Relaxed structures from a DFT study of Zr on B's site in Al7BN8 (Cm)

They can include metastable forms and reference structures, such as a clean host or a free molecule. Learned potentials proposed many of the starting structures, and made any amorphous part.

A periodic cell (Al42B5N48Zr, charge -2, net moment 1 μB), relaxed in DD-RSH-CAM:
96
Lattice="9.7657 0 0.0055 4.8829 -9.1373 0.0027 -0.0177 0 -10.5579" pbc="T T T"
N 7.966 -9.128 -10.467
N 7.986 -3.056 -10.526
Al 9.853 -3.044 -10.541
Al 4.972 -0.016 -10.535
N 10.395 -7.591 -9.713
Al 12.257 -7.59 -9.75
Al 7.345 -7.539 -9.732
Al 2.474 -4.621 -9.712
Al 2.456 -1.568 -9.685
N 5.504 -1.562 -9.674
Al 7.361 -1.565 -9.652
N 5.466 -7.613 -9.637
N 10.352 -4.59 -9.644
N 5.477 -4.548 -9.626
Al 7.355 -4.527 -9.635
N 10.34 -1.507 -9.618
N 8.049 -7.302 -8.021
N 3.17 -1.81 -7.971
Al 4.833 -7.579 -7.87
Al 9.927 -7.515 -7.941
N 12.693 -7.507 -7.881
N 3.012 -4.773 -7.875
Al 4.918 -4.605 -7.855
Al 9.812 -4.537 -7.867
Al 5.034 -1.62 -7.903
Al 9.732 -1.538 -7.853
N 7.902 -4.345 -7.784
N 7.817 -1.647 -7.779
Zr 7.621 -9.099 -7.064
B 12.21 -6.09 -7.077
N 5.388 -9.126 -7.019
N 10.247 -9.129 -6.986
N 5.519 -6.103 -6.983
N 10.575 -6.047 -7.036
Al 7.353 -5.945 -6.972
Al 2.488 -3.211 -6.973
N 5.712 -3.088 -6.987
B 7.326 -3.037 -6.989
N 10.412 -3.033 -6.998
Al 12.205 -9.107 -6.949
N 12.718 -6.103 -5.618
N 7.881 -3.037 -5.395
N 8.009 -6.111 -5.253
Al 9.914 -6.09 -5.258
Al 9.78 -3.05 -5.263
Al 4.914 -9.132 -5.232
N 12.798 -9.094 -5.2
Al 4.813 -6.103 -5.227
N 3.11 -3.088 -5.23
Al 4.993 -3.06 -5.239
Al 9.842 -9.129 -5.123
N 3.107 -0.023 -4.944
N 5.499 -7.618 -4.355
N 5.518 -4.589 -4.369
Al 7.385 -4.595 -4.356
N 10.395 -4.547 -4.363
N 10.421 -7.59 -4.32
Al 12.323 -7.489 -4.257
Al 2.555 -4.691 -4.286
N 5.522 -1.546 -4.319
Al 7.383 -1.493 -4.328
N 10.356 -1.541 -4.339
Al 7.37 -7.563 -4.237
Al 2.481 -1.62 -4.234
Al 4.855 -7.572 -2.59
Al 9.882 -7.597 -2.55
Al 4.864 -4.622 -2.611
Al 9.882 -4.565 -2.584
Al 9.817 -1.491 -2.551
N 7.949 -4.698 -2.529
Al 4.94 -1.577 -2.549
N 7.914 -1.468 -2.493
N 12.745 -7.967 -2.397
N 7.947 -7.436 -2.437
N 2.979 -4.232 -2.432
N 3.026 -1.626 -2.427
Al 12.346 -6.087 -1.907
N 5.538 -9.102 -1.714
Al 7.374 -9.1 -1.68
N 5.746 -6.087 -1.725
B 7.366 -6.067 -1.712
N 10.471 -6.073 -1.73
N 5.534 -3.102 -1.72
Al 7.369 -3.095 -1.704
B 2.466 -2.998 -1.683
N 10.556 -3.008 -1.712
B 7.338 -0.075 -1.691
N 5.668 -0.049 -1.716
N 7.884 -6.032 -0.164
N 12.905 -6.09 -0.069
N 2.971 -3.049 -0.127
N 7.877 -0.054 -0.094
Al 4.886 -9.132 0.002
Al 4.999 -6.078 -0.009
Al 9.787 -6.077 -0.04
Al 4.869 -3.066 -0.016

A periodic cell (Al42B5N48Zr, charge -3, net moment 2 μB), relaxed in DD-RSH-CAM:
96
Lattice="9.7657 0 0.0055 4.8829 -9.1373 0.0027 -0.0177 0 -10.5579" pbc="T T T"
N 7.973 -9.127 -10.48
N 7.99 -3.064 -10.526
Al 9.858 -3.048 -10.539
Al 4.981 -0.016 -10.53
N 10.416 -7.596 -9.715
Al 12.272 -7.591 -9.74
Al 7.352 -7.535 -9.727
Al 2.481 -4.619 -9.708
Al 2.463 -1.571 -9.693
N 5.522 -1.561 -9.678
N 5.472 -7.614 -9.643
N 10.358 -4.594 -9.644
N 5.483 -4.549 -9.627
Al 7.364 -4.539 -9.629
Al 7.374 -1.568 -9.645
N 10.345 -1.51 -9.623
N 8.079 -7.234 -8.08
N 3.192 -1.865 -8.035
Al 4.87 -7.592 -7.86
Al 9.909 -7.522 -7.937
N 12.723 -7.504 -7.884
N 3.019 -4.779 -7.873
Al 4.923 -4.597 -7.854
Al 9.816 -4.55 -7.865
Al 5.022 -1.611 -7.9
N 7.907 -4.337 -7.78
N 7.839 -1.651 -7.783
Al 9.759 -1.536 -7.842
B 12.222 -6.092 -7.079
N 5.369 -9.133 -7.009
Zr 7.713 -9.113 -7.007
N 10.305 -9.129 -6.992
Al 12.231 -9.106 -6.954
N 5.525 -6.095 -6.983
N 10.593 -6.054 -7.036
Al 7.361 -5.96 -6.993
Al 2.495 -3.198 -6.993
N 5.725 -3.082 -6.989
B 7.337 -3.035 -6.996
N 10.418 -3.046 -6.999
N 12.73 -6.101 -5.615
N 7.891 -3.035 -5.393
N 8.011 -6.11 -5.259
Al 9.916 -6.101 -5.267
Al 9.789 -3.051 -5.267
Al 4.927 -9.135 -5.238
N 12.811 -9.093 -5.191
Al 4.824 -6.103 -5.234
N 3.112 -3.082 -5.238
Al 4.996 -3.049 -5.249
Al 9.84 -9.129 -5.134
N 3.123 -0.015 -4.851
N 5.499 -7.614 -4.351
N 5.52 -4.583 -4.374
Al 7.388 -4.591 -4.367
N 10.399 -4.553 -4.367
N 10.436 -7.59 -4.32
Al 12.333 -7.49 -4.259
Al 2.559 -4.689 -4.297
N 5.534 -1.547 -4.318
Al 7.391 -1.492 -4.33
N 10.358 -1.548 -4.332
Al 7.371 -7.554 -4.229
Al 2.484 -1.619 -4.229
Al 4.856 -7.568 -2.591
Al 9.886 -7.598 -2.557
Al 4.865 -4.624 -2.615
Al 9.885 -4.568 -2.588
Al 4.943 -1.576 -2.554
N 7.953 -4.692 -2.539
N 7.918 -1.468 -2.489
Al 9.82 -1.493 -2.55
N 12.749 -7.97 -2.394
N 7.951 -7.423 -2.433
N 2.981 -4.234 -2.442
N 3.03 -1.637 -2.421
Al 12.352 -6.089 -1.91
N 5.543 -9.102 -1.718
Al 7.381 -9.099 -1.688
N 5.75 -6.084 -1.726
B 7.376 -6.066 -1.709
N 10.476 -6.074 -1.731
N 5.536 -3.104 -1.721
Al 7.372 -3.096 -1.703
B 2.477 -3.001 -1.685
N 10.556 -3.013 -1.713
N 5.671 -0.05 -1.717
B 7.342 -0.078 -1.689
N 7.89 -6.029 -0.181
N 12.911 -6.088 -0.071
N 2.976 -3.055 -0.143
N 7.89 -0.056 -0.093
Al 4.896 -9.134 0.003
Al 5.005 -6.079 -0.008
Al 9.793 -6.086 -0.035
Al 4.875 -3.061 -0.011

A periodic cell (Al42B5N48Zr, charge -3), relaxed in DD-RSH-CAM:
96
Lattice="9.7657 0 0.0055 4.8829 -9.1373 0.0027 -0.0177 0 -10.5579" pbc="T T T"
Al 5.006 -6.087 -10.552
N 7.994 -9.128 -10.481
Al 14.565 -9.133 -10.484
N 7.991 -3.015 -10.505
Al 9.859 -3.042 -10.531
Al 12.312 -7.705 -9.676
N 10.417 -7.603 -9.699
Al 7.381 -7.545 -9.727
Al 2.49 -4.643 -9.705
Al 2.486 -1.568 -9.71
N 5.523 -1.556 -9.673
N 5.518 -7.603 -9.63
N 10.367 -4.592 -9.639
N 5.483 -4.549 -9.616
Al 7.366 -4.506 -9.628
N 10.391 -1.525 -9.628
Al 7.421 -1.44 -9.597
N 8.058 -7.406 -7.978
N 3.179 -1.717 -7.959
Al 4.752 -7.641 -7.91
Al 9.976 -7.513 -7.92
N 3.002 -4.699 -7.855
Al 9.799 -4.513 -7.863
Al 5.09 -1.624 -7.895
Al 9.628 -1.479 -7.908
N 12.638 -7.302 -7.775
Al 4.905 -4.634 -7.845
N 7.89 -4.428 -7.775
N 7.756 -1.841 -7.683
Al 12.293 -9.12 -7.137
Zr 7.522 -9.13 -6.998
N 10.285 -9.13 -7.009
N 5.495 -6.152 -6.984
Al 7.336 -6.006 -6.968
N 10.542 -6 -7.008
B 12.197 -6.017 -7.03
Al 2.466 -3.152 -6.985
N 5.676 -3.138 -6.97
B 7.31 -3.122 -6.958
N 10.389 -2.986 -7.013
N 0.593 0 -6.968
N 12.706 -6.033 -5.548
N 7.874 -3.089 -5.365
N 12.8 -9.109 -5.288
Al 9.891 -6.064 -5.253
Al 9.769 -3.04 -5.272
Al 4.896 -9.134 -5.198
Al 9.901 -9.124 -5.168
Al 4.813 -6.102 -5.215
N 7.992 -6.113 -5.235
N 3.095 -3.05 -5.236
Al 4.979 -3.072 -5.238
N 3.122 -0.006 -5.007
N 5.512 -4.59 -4.361
N 10.387 -4.53 -4.351
Al 7.38 -1.514 -4.385
N 5.505 -7.623 -4.345
N 10.414 -7.579 -4.345
Al 12.312 -7.519 -4.325
Al 2.543 -4.636 -4.282
Al 7.375 -4.601 -4.324
N 5.511 -1.545 -4.343
N 10.357 -1.534 -4.327
Al 7.37 -7.547 -4.222
Al 2.474 -1.608 -4.232
Al 9.888 -7.601 -2.564
Al 4.831 -7.537 -2.584
Al 4.841 -4.668 -2.606
Al 9.884 -4.556 -2.567
Al 4.932 -1.585 -2.565
N 7.902 -1.491 -2.566
N 12.714 -7.973 -2.503
N 7.958 -4.702 -2.503
Al 9.798 -1.472 -2.536
N 7.958 -7.442 -2.438
N 2.958 -4.222 -2.436
N 3.013 -1.61 -2.437
Al 12.374 -6.111 -1.889
N 5.64 -0.054 -1.766
B 7.326 -0.078 -1.779
N 5.513 -9.082 -1.688
Al 7.353 -9.089 -1.663
N 5.789 -6.085 -1.7
B 7.385 -6.06 -1.689
N 10.488 -6.079 -1.74
N 5.528 -3.113 -1.733
Al 7.37 -3.077 -1.692
B 2.457 -2.996 -1.685
N 10.553 -2.995 -1.706
N 7.824 -0.064 -0.306
N 7.926 -6.029 -0.144
N 2.998 -3.061 -0.13
Al 9.83 -6.089 -0.032
N 12.925 -6.137 -0.042
Al 4.9 -3.062 -0.013
Al 5.029 -0.018 0.002
